Relaxed structures from a DFT study of the aqueous equilibrium C5H10NO2⁺ ⇌ C5H9NO2 + H⁺; ligand, in any protonation state: L-prolinate

They can include metastable forms and fragments. Learned potentials proposed many of the starting structures.

A dissolved species (5 C, 10 H, 1 N and 2 O atoms, charge +1, singlet), relaxed in B3LYP-D4 in a continuum of water:
18
pbc="F F F"
O 0.503 -2.164 1.855
C -0.365 -1.232 1.495
O -1.233 -0.779 2.214
C -0.135 -0.777 0.068
C 1.208 -0.05 -0.163
C 0.866 0.996 -1.229
C -0.512 1.484 -0.8
N -1.197 0.223 -0.319
H -0.232 -1.645 -0.598
H 1.535 0.443 0.765
H 1.986 -0.759 -0.476
H 1.592 1.82 -1.264
H 0.814 0.533 -2.227
H -1.121 1.935 -1.591
H -0.453 2.164 0.06
H -1.815 0.409 0.487
H 0.352 -2.43 2.783
H -1.791 -0.17 -1.059

A dissolved species (5 C, 10 H, 1 N and 2 O atoms, charge +1, singlet), relaxed in B3LYP-D4 in a continuum of water:
18
pbc="F F F"
O -0.444 -0.906 2.264
C 0.572 -0.688 1.632
O 1.763 -0.484 2.169
C 0.615 -0.622 0.113
C 0.902 0.789 -0.449
C -0.492 1.375 -0.7
C -1.271 0.182 -1.238
N -0.754 -0.976 -0.41
H 1.34 -1.366 -0.24
H 1.511 1.384 0.243
H 1.454 0.685 -1.394
H -0.48 2.205 -1.418
H -0.941 1.735 0.24
H -1.018 -0.032 -2.284
H -2.359 0.238 -1.121
H -0.734 -1.849 -0.952
H -1.373 -1.146 0.401
H 1.709 -0.525 3.144

A dissolved species (5 C, 10 H, 1 N and 2 O atoms, charge +1, singlet), relaxed in B3LYP-D4 in a continuum of water:
18
pbc="F F F"
O -1.295 -0.749 2.09
C -0.295 -1.366 1.473
O 0.378 -2.247 1.967
C -0.025 -0.852 0.074
C 1.308 -0.08 -0.04
C 1.045 0.91 -1.179
C -0.38 1.373 -0.906
N -1.077 0.114 -0.432
H -0.029 -1.718 -0.6
H 1.511 0.46 0.897
H 2.139 -0.769 -0.237
H 1.748 1.753 -1.179
H 1.104 0.404 -2.156
H -0.922 1.769 -1.773
H -0.423 2.092 -0.078
H -1.774 0.329 0.294
H -1.419 -1.102 2.993
H -1.594 -0.323 -1.206

A dissolved species (5 C, 10 H, 1 N and 2 O atoms, charge +1, singlet), relaxed in B3LYP-D4 in a continuum of water:
18
pbc="F F F"
O 1.707 0.932 1.705
C 0.923 -0.135 1.799
O 1.093 -1.045 2.583
C -0.225 -0.145 0.81
C -0.13 -1.293 -0.219
C -0.827 -0.717 -1.456
C -0.336 0.724 -1.484
N -0.322 1.119 -0.022
H -1.153 -0.223 1.39
H -0.604 -2.202 0.17
H 0.925 -1.513 -0.441
H -0.561 -1.251 -2.379
H -1.921 -0.747 -1.337
H 0.699 0.795 -1.842
H -0.97 1.429 -2.033
H 0.452 1.766 0.18
H -1.186 1.62 0.222
H 2.438 0.885 2.352

A dissolved species with 12 outer waters (5 C, 34 H, 1 N and 14 O atoms, charge +1, singlet), relaxed in B3LYP-D4 in a continuum of water:
54
pbc="F F F"
O 1.78 -1.533 -0.078
C 2.623 -0.525 -0.141
O 3.375 -0.195 0.762
C 2.576 0.194 -1.484
C 3.493 1.407 -1.628
C 2.783 2.248 -2.692
C 1.316 2.128 -2.287
N 1.183 0.72 -1.765
H 2.792 -0.555 -2.259
H 3.543 1.954 -0.674
H 4.511 1.106 -1.909
H 3.117 3.294 -2.709
H 2.94 1.818 -3.694
H 0.599 2.272 -3.105
H 1.069 2.81 -1.462
H 0.583 0.721 -0.902
H 1.687 -1.959 0.846
H 0.706 0.116 -2.477
O -2.082 0.089 3.761
H -2.795 0.583 3.289
H -1.271 0.627 3.626
O 2.361 -0.354 3.41
H 1.915 -1.211 3.242
H 2.863 -0.226 2.58
O 0.316 1.416 3.081
H 0.579 2.288 3.412
H 1.087 0.813 3.257
O -0.163 -2.87 -1.804
H -1.016 -2.831 -1.313
H 0.486 -2.443 -1.215
O -0.052 -0.911 -3.675
H -0.192 -1.679 -3.061
H -0.94 -0.597 -3.904
O 1.149 -2.558 2.207
H 1.175 -3.523 2.3
H 0.189 -2.299 2.109
O -1.263 -1.535 1.709
H -0.922 -0.765 1.187
H -1.656 -1.095 2.505
O -2.902 1.658 -0.173
H -3.144 0.937 -0.815
H -3.04 2.494 -0.644
O -2.552 -2.584 -0.405
H -3.129 -3.338 -0.209
H -2.2 -2.266 0.467
O -0.406 0.779 0.501
H -0.108 1.156 1.361
H -1.268 1.21 0.287
O -3.47 -0.418 -1.811
H -2.922 -0.389 -2.61
H -3.17 -1.226 -1.325
O -4.075 1.338 2.302
H -3.7 1.506 1.404
H -4.359 2.207 2.624

A dissolved species with 12 outer waters (5 C, 34 H, 1 N and 14 O atoms, charge +1, singlet), relaxed in B3LYP-D4 in a continuum of water:
54
pbc="F F F"
O 2.303 -2.66 0.046
C 1.881 -1.511 -0.393
O 1.824 -0.485 0.283
C 1.482 -1.539 -1.853
C 2.686 -1.494 -2.82
C 2.127 -0.736 -4.03
C 1.275 0.352 -3.387
N 0.649 -0.34 -2.205
H 0.874 -2.435 -2.035
H 3.514 -0.929 -2.365
H 3.04 -2.505 -3.056
H 2.915 -0.313 -4.668
H 1.499 -1.4 -4.644
H 0.479 0.756 -4.025
H 1.892 1.176 -3.003
H 0.574 0.296 -1.401
H 2.639 -2.618 1.027
H -0.339 -0.664 -2.426
O -2.764 1.194 0.715
H -2.702 0.287 1.094
H -1.879 1.594 0.908
O 1.951 -1.196 4.307
H 2.532 -0.514 4.676
H 1.28 -0.705 3.771
O 0.177 -0.162 2.513
H 0.778 -0.376 1.769
H -0.05 0.787 2.351
O -1.72 4.451 2.73
H -1.719 5.289 2.243
H -2.61 4.054 2.562
O -4.061 3.065 2.266
H -3.698 2.35 1.687
H -4.731 3.513 1.727
O -1.863 -1.288 -2.626
H -1.866 -1.886 -1.839
H -2.446 -0.527 -2.385
O 1.835 2.354 -0.035
H 1.938 1.382 0.005
H 1.736 2.553 -0.979
O -0.428 2.324 1.559
H -0.742 3.173 1.952
H 0.337 2.512 0.969
O -3.392 0.895 -1.92
H -3.104 1.686 -2.399
H -3.145 1.06 -0.974
O 3.23 -2.66 2.42
H 3.276 -3.566 2.763
H 2.763 -2.13 3.122
O -2.16 -1.318 1.754
H -1.304 -0.97 2.12
H -2.633 -1.708 2.504
O -1.631 -2.925 -0.412
H -1.805 -2.383 0.396
H -0.692 -3.159 -0.358

A dissolved species with 12 outer waters (5 C, 34 H, 1 N and 14 O atoms, charge +1, singlet), relaxed in B3LYP-D4 in a continuum of water:
54
pbc="F F F"
O 1.143 -0.408 0.56
C 1.948 0.61 0.404
O 2.788 0.977 1.217
C 1.778 1.31 -0.933
C 2.162 2.786 -0.99
C 1.462 3.25 -2.272
C 0.114 2.518 -2.243
N 0.351 1.284 -1.404
H 2.371 0.738 -1.665
H 1.764 3.311 -0.107
H 3.251 2.921 -1.015
H 1.329 4.339 -2.318
H 2.044 2.937 -3.151
H -0.247 2.212 -3.231
H -0.666 3.107 -1.742
H -0.309 1.289 -0.589
H 1.137 -0.79 1.523
H 0.142 0.406 -1.93
O -0.484 -1.083 -2.637
H -1.227 -0.841 -3.251
H 0.063 -1.732 -3.104
O -3.866 2.182 -0.484
H -3.031 1.922 -0.02
H -3.611 2.896 -1.088
O -1.6 1.149 0.613
H -1.285 1.129 1.55
H -1.782 0.208 0.373
O -2.222 -3.47 1.34
H -2.182 -2.739 0.672
H -2.462 -4.262 0.837
O -2.656 -0.217 -3.994
H -3.038 -0.788 -4.678
H -3.308 -0.226 -3.252
O 0.958 -1.259 2.947
H 1.874 -1.187 3.315
H 0.663 -2.208 2.986
O -0.023 -3.77 2.923
H 0.576 -4.4 2.495
H -0.802 -3.697 2.313
O 3.5 -0.55 3.505
H 3.369 -0.003 2.702
H 4.192 -1.208 3.267
O -2.117 -1.369 -0.394
H -2.957 -1.099 -0.832
H -1.465 -1.406 -1.129
O -0.705 0.95 3.211
H -0.112 0.163 3.207
H -0.14 1.687 3.488
O 5.442 -2.47 2.94
H 5.2 -3.047 2.198
H 6.296 -2.089 2.68
O -4.242 -0.202 -1.741
H -5.176 -0.46 -1.751
H -4.205 0.697 -1.319
